Relaxed structures: Fd-3m Ge(110) on Fd-3m Gd2Ti2O7(110)

3 cells of Ge(110) on 1 of Gd2Ti2O7(110), with [1-1-2] along [1-10]; the film is strained by +3.4% and +3.4% in the plane and −1.6% along its normal. The learned potential PET-MAD placed the film on the substrate, for up to three pairs of terminations. DFT then relaxed up to 6 Å on each side of the interface, with the rest of the substrate held and the rest of the film rigid, and the same atoms of each slab alone.

The interface (Gd24Ge66H6O84Ti24), relaxed in r2SCAN+rVV10:
204
Lattice="7.1646 0 0 0 10.1322 0 0 0 57.6" pbc="T T F"
O 2.019 7.668 6.535
O 5.14 7.67 6.534
Ti 3.579 8.652 6.885
Gd 7.162 9.117 6.86
O 2.165 0.037 7.066
O 5.001 0.038 7.066
O 0.003 0.844 8.198
O -0.001 4.925 8.412
O 3.583 1.971 8.474
O 3.581 5.237 8.48
Gd 1.806 6.44 8.508
Gd 5.359 6.439 8.508
O 7.163 7.857 8.541
Ti 1.88 1.105 8.565
Ti 5.284 1.106 8.564
O 3.582 8.11 8.598
O 1.452 2.629 9.789
O 5.713 2.629 9.786
Gd 3.585 3.728 9.983
Ti 0 3.934 9.965
O 2.018 10.125 9.998
O 5.145 10.126 9.997
Gd 0.002 8.747 10.487
Ti 3.584 8.808 10.455
O 1.447 5.11 10.602
O 5.716 5.109 10.599
O 2.129 7.631 10.643
O 5.037 7.632 10.645
O 3.581 2.607 11.986
O 7.163 3.006 12.048
O 3.583 9.737 12.049
O 7.163 0.065 12.106
Gd 1.729 1.419 12.058
Gd 5.431 1.415 12.062
O 3.585 5.589 12.111
Ti 1.809 6.254 12.074
Ti 5.376 6.258 12.075
O 0 7.163 12.088
O 1.461 5.066 13.507
O 5.704 5.066 13.507
O 2.122 7.599 13.507
O 5.043 7.599 13.507
Ti 0 3.8 13.838
Gd 3.582 3.8 13.838
Gd 0 8.866 13.838
Ti 3.582 8.866 13.838
O 2.122 0 14.169
O 5.043 0 14.169
O 1.461 2.533 14.169
O 5.704 2.533 14.169
O 0 0.468 15.629
Ti 1.791 1.266 15.629
Ti 5.373 1.266 15.629
O 3.582 2.066 15.629
O 0 4.598 15.629
O 3.582 5.066 15.629
Gd 1.791 6.333 15.629
Gd 5.373 6.333 15.629
O 0 7.599 15.629
O 3.582 8.067 15.629
O 2.122 0 17.09
O 5.043 0 17.09
O 1.461 2.533 17.09
O 5.704 2.533 17.09
Ti 0 3.8 17.42
Gd 3.582 3.8 17.42
Gd 0 8.866 17.42
Ti 3.582 8.866 17.42
O 1.461 5.066 17.751
O 5.704 5.066 17.751
O 2.122 7.599 17.751
O 5.043 7.599 17.751
O 0 0 19.211
Gd 1.791 1.266 19.211
Gd 5.373 1.266 19.211
O 3.582 2.533 19.211
O 0 3.001 19.211
O 3.582 5.534 19.211
Ti 1.791 6.333 19.211
Ti 5.373 6.333 19.211
O 0 7.132 19.211
O 3.582 9.665 19.211
O 1.461 5.066 20.672
O 5.704 5.066 20.672
O 2.122 7.599 20.672
O 5.043 7.599 20.672
Ti 0 3.8 21.003
Gd 3.582 3.8 21.003
Gd 0 8.866 21.003
Ti 3.582 8.866 21.003
O 2.122 0 21.333
O 5.043 0 21.333
O 1.461 2.533 21.333
O 5.704 2.533 21.333
O 7.162 0.528 22.753
Ti 1.782 1.208 22.765
Ti 5.38 1.209 22.762
O 3.579 2.069 22.78
O 7.138 4.564 22.799
O 3.597 5.104 22.763
Gd 5.348 6.433 22.754
Gd 1.864 6.469 22.774
O 3.599 8.088 22.778
O 0.008 7.666 22.857
O 2.118 0.027 24.245
O 5.705 2.532 24.248
O 5.04 0.032 24.259
O 1.455 2.525 24.262
Gd 3.571 3.678 24.437
Ti 0.005 3.693 24.491
O 1.554 5.064 24.763
O 5.635 5.06 24.847
Gd 0.026 8.819 24.834
Ti 3.567 9.036 24.837
O 2.144 7.672 24.975
O 5.047 7.678 25.021
Ti 1.745 6.183 26.178
Ti 5.454 6.242 26.191
O 0.026 7.011 26.344
O 0.002 0.121 26.443
Gd 5.373 1.33 26.361
O 3.58 2.749 26.4
O 7.145 3.032 26.353
O 3.559 9.941 26.432
Gd 1.757 1.375 26.456
O 3.603 5.866 26.543
O 1.449 4.912 27.492
O 5.722 5.05 27.724
Ti 7.096 3.894 28.093
Gd 3.588 4.13 28.123
O 5.508 2.51 28.528
O 1.58 2.485 28.591
Ge 5.779 9.187 29.787
Ge 5.845 1.609 30.171
Ge 0.773 5.19 30.274
Ge 3.15 6.051 30.271
Ge 0.962 2.644 30.382
Ge 3.594 8.367 30.633
Ge 6.777 8.503 32.035
Ge 4.539 2.631 32.064
Ge 1.976 9.367 32.118
Ge 2.239 1.692 32.208
Ge 4.433 5.138 32.174
Ge 6.757 6.001 32.215
Ge 5.695 1.742 34.067
Ge 0.898 2.618 34.083
Ge 0.878 5.132 34.114
Ge 3.231 5.966 34.128
Ge 3.294 8.473 34.067
Ge 5.665 9.357 34.063
Ge 2.097 1.735 36.062
Ge 4.457 2.599 36.062
Ge 4.486 5.112 36.062
Ge 6.846 5.976 36.062
Ge 6.874 8.49 36.062
Ge 2.069 9.353 36.062
Ge 5.68 1.735 38.031
Ge 0.875 2.599 38.03
Ge 0.903 5.112 38.031
Ge 3.263 5.976 38.03
Ge 3.292 8.49 38.031
Ge 5.652 9.353 38.03
Ge 2.097 1.735 39.999
Ge 4.457 2.599 39.998
Ge 4.486 5.112 39.999
Ge 6.846 5.976 39.998
Ge 6.874 8.49 39.999
Ge 2.069 9.353 39.998
Ge 5.68 1.735 41.967
Ge 0.875 2.599 41.966
Ge 0.903 5.112 41.967
Ge 3.263 5.976 41.966
Ge 3.292 8.49 41.967
Ge 5.652 9.353 41.966
Ge 2.097 1.735 43.935
Ge 4.457 2.599 43.934
Ge 4.486 5.112 43.935
Ge 6.846 5.976 43.934
Ge 6.874 8.49 43.935
Ge 2.069 9.353 43.934
Ge 5.677 1.736 45.906
Ge 0.877 2.595 45.906
Ge 0.9 5.114 45.906
Ge 3.266 5.972 45.906
Ge 3.288 8.491 45.906
Ge 5.654 9.35 45.906
Ge 2.101 1.729 47.875
Ge 4.451 2.601 47.874
Ge 4.489 5.107 47.875
Ge 6.839 5.978 47.874
Ge 6.878 8.484 47.875
Ge 2.063 9.355 47.874
Ge 5.706 1.711 49.781
Ge 0.842 2.616 49.779
Ge 0.93 5.088 49.781
Ge 3.23 5.993 49.779
Ge 3.318 8.466 49.781
Ge 5.619 9.371 49.779
H 1.52 2.133 51.077
H 5.024 2.19 51.078
H 3.909 5.511 51.077
H 0.248 5.567 51.078
H 2.636 8.945 51.078
H 6.297 8.888 51.077

The strained slab of Fd-3m Ge(110) alone (Ge66H6), relaxed in r2SCAN+rVV10:
72
Lattice="7.1646 0 0 0 10.1322 0 0 0 34.56" pbc="T T F"
Ge 0.72 5.243 6.657
Ge 5.9 9.123 6.657
Ge 5.924 1.405 7.387
Ge 0.696 2.83 7.391
Ge 2.988 6.028 7.435
Ge 3.631 8.34 7.434
Ge 6.952 5.915 8.921
Ge 6.834 8.452 8.921
Ge 2.142 1.691 8.988
Ge 4.48 2.544 8.987
Ge 4.601 5.029 8.979
Ge 2.021 9.338 8.981
Ge 0.925 5.074 10.94
Ge 3.304 5.92 10.93
Ge 3.319 8.448 10.93
Ge 5.698 9.297 10.941
Ge 5.714 1.677 10.955
Ge 0.91 2.562 10.955
Ge 2.132 1.689 12.929
Ge 4.492 2.552 12.928
Ge 4.521 5.066 12.929
Ge 6.881 5.93 12.928
Ge 6.909 8.444 12.929
Ge 2.104 9.307 12.928
Ge 5.715 1.689 14.897
Ge 0.91 2.552 14.896
Ge 0.938 5.066 14.897
Ge 3.298 5.93 14.896
Ge 3.326 8.444 14.897
Ge 5.686 9.307 14.896
Ge 2.132 1.689 16.865
Ge 4.492 2.552 16.864
Ge 4.521 5.066 16.865
Ge 6.881 5.93 16.864
Ge 6.909 8.444 16.865
Ge 2.104 9.307 16.864
Ge 5.715 1.689 18.833
Ge 0.91 2.552 18.832
Ge 0.938 5.066 18.833
Ge 3.298 5.93 18.832
Ge 3.326 8.444 18.833
Ge 5.686 9.307 18.832
Ge 2.132 1.689 20.801
Ge 4.492 2.552 20.8
Ge 4.521 5.066 20.801
Ge 6.881 5.93 20.8
Ge 6.909 8.444 20.801
Ge 2.104 9.307 20.8
Ge 5.711 1.69 22.772
Ge 0.912 2.549 22.772
Ge 0.935 5.068 22.772
Ge 3.3 5.926 22.772
Ge 3.323 8.445 22.772
Ge 5.689 9.304 22.772
Ge 2.136 1.683 24.741
Ge 4.486 2.554 24.741
Ge 4.524 5.06 24.741
Ge 6.874 5.932 24.741
Ge 6.913 8.438 24.741
Ge 2.098 9.309 24.741
Ge 5.741 1.665 26.648
Ge 0.877 2.57 26.646
Ge 0.965 5.042 26.648
Ge 3.265 5.947 26.646
Ge 3.353 8.419 26.648
Ge 5.654 9.325 26.646
H 1.555 2.087 27.943
H 5.059 2.144 27.945
H 0.283 5.521 27.945
H 3.943 5.464 27.943
H 6.332 8.842 27.943
H 2.671 8.898 27.945
